Relaxed crystal structures

BeH2 (P42/mnm), relaxed in r2SCAN:
{"group": "P4_2/mnm", "cell": {"a": 3.834, "c": 2.294}, "sites": [["Be", "2a", 0, 0, 0], ["H", "4f", 0.3055, 0.3055, 0]]}
